Relaxed point defects in TiFe (Pm-3m)

Each is one defect in a periodic cell, named by the atoms that it adds and removes. Nearby atoms may have rearranged, and its site needn't be the most stable one. Unless it was free, the lattice is the bulk crystal's, which may come from another functional.

Sn in place of one Ti atom (Fe32SnTi31), relaxed in r2SCAN:
64
Lattice="5.8757 -5.8757 -5.8757 5.8757 5.8757 -5.8757 5.8757 5.8757 5.8757" pbc="T T T"
Ti 8.808 0.002 -8.803
Fe 7.346 -1.465 -7.34
Fe 7.346 1.469 -7.34
Fe 10.289 1.468 -7.342
Ti 5.88 -2.944 -5.874
Ti 5.88 0.002 -5.874
Ti 8.817 0.002 -5.874
Ti 5.88 2.949 -5.874
Ti 8.827 2.931 -5.874
Ti 11.755 2.94 -5.874
Fe 4.377 -4.371 -4.372
Fe 4.414 -1.465 -4.408
Fe 7.346 -1.465 -4.408
Fe 4.414 1.469 -4.408
Fe 7.346 1.469 -4.408
Fe 10.289 1.468 -4.407
Fe 4.377 4.375 -4.372
Fe 7.382 4.375 -4.372
Fe 10.288 4.412 -4.408
Fe 13.223 4.412 -4.408
Ti 2.941 -2.936 -2.937
Ti 5.88 -2.926 -2.927
Ti 2.951 0.002 -2.946
Ti 5.88 0.002 -2.936
Ti 8.808 0.002 -2.946
Ti 2.941 2.94 -2.937
Ti 5.88 2.931 -2.927
Ti 8.817 2.94 -2.937
Ti 11.755 2.95 -2.946
Ti 5.88 5.878 -2.945
Ti 8.827 5.878 -2.927
Ti 11.755 5.878 -2.936
Fe 1.507 -1.501 -1.501
Fe 4.412 -1.464 -1.465
Fe 7.347 -1.464 -1.465
Fe 1.507 1.505 -1.501
Fe 4.412 1.468 -1.465
Fe 7.347 1.468 -1.465
Fe 10.252 1.505 -1.501
Fe 4.414 4.412 -1.466
Fe 7.346 4.412 -1.466
Fe 10.289 4.411 -1.465
Fe 7.346 7.344 -1.466
Fe 10.289 7.345 -1.465
Sn 0.004 0.002 0.001
Ti 2.933 0.002 0.001
Ti 5.88 0.002 0.001
Ti 8.827 0.002 0.001
Ti 2.951 2.95 0.001
Ti 5.88 2.94 0.001
Ti 8.808 2.95 0.001
Ti 5.88 5.878 0.001
Ti 8.817 5.878 0.001
Ti 8.808 8.806 0.001
Fe 1.507 1.505 1.504
Fe 4.412 1.468 1.468
Fe 7.347 1.468 1.468
Fe 4.414 4.412 1.469
Fe 7.346 4.412 1.469
Fe 7.346 7.344 1.469
Ti 2.942 2.94 2.939
Ti 5.88 2.931 2.93
Ti 5.88 5.878 2.948
Fe 4.377 4.375 4.375
